Relaxed surfaces of Y3Al (Pm-3m)

Miller indices refer to the conventional cell with roughly a = 4.8 Å. A slab's termination, or an adsorbate's site, needn't be the most stable one. Unless it was free, the lattice is the bulk crystal's, which may come from another functional.

A (111) slab (4 Al and 12 Y atoms), relaxed in RPBE:
16
Lattice="6.836 0 0 3.418 5.9202 0 0 0 23.6724" pbc="T T F"
Y 1.744 1.007 7.604
Y 5.092 1.007 7.604
Y 3.418 3.906 7.604
Al 6.836 3.947 7.931
Al 3.418 1.973 10.345
Y 6.836 1.973 10.418
Y 5.127 4.934 10.418
Y 8.545 4.934 10.418
Al 0 0 13.327
Y 3.418 0 13.255
Y 1.709 2.96 13.255
Y 5.127 2.96 13.255
Al 6.836 3.947 15.741
Y 1.674 0.966 16.069
Y 5.162 0.966 16.069
Y 3.418 3.987 16.069

A (111) slab with N added as an adsorbate (4 Al, 1 N and 12 Y atoms), relaxed in RPBE with the first 8 atoms held:
17
Lattice="6.836 0 0 3.418 5.9202 0 0 0 23.6724" pbc="T T F"
Y 1.744 1.007 6.354
Y 5.092 1.007 6.354
Y 3.418 3.906 6.354
Al 6.836 3.947 6.681
Al 3.418 1.973 9.095
Y 6.836 1.973 9.168
Y 5.127 4.934 9.168
Y 8.545 4.934 9.168
Y 5.193 2.859 12.039
Y 1.771 3.06 12.029
Al 3.419 5.92 12.018
Y 6.726 5.916 12.036
Al 6.833 3.949 14.484
Y 5.045 0.76 15.02
Y 1.532 1.162 14.99
Y 3.641 4.004 15.001
N 6.831 0.002 15.844

A (111) slab with N added as an adsorbate (4 Al, 1 N and 12 Y atoms), relaxed in RPBE with the first 8 atoms held:
17
Lattice="6.836 0 0 3.418 5.9202 0 0 0 23.6724" pbc="T T F"
Y 1.744 1.007 6.354
Y 5.092 1.007 6.354
Y 3.418 3.906 6.354
Al 6.836 3.947 6.681
Al 3.418 1.973 9.095
Y 6.836 1.973 9.168
Y 5.127 4.934 9.168
Y 8.545 4.934 9.168
Al 0 0 12
Y 5.133 2.965 12.027
Y 8.539 2.964 12.028
Y 6.835 5.912 12.027
Al 6.837 3.946 14.472
Y 1.748 1.006 15.024
Y 5.094 1.006 15.023
Y 3.421 3.903 15.024
N 3.422 1.971 15.895
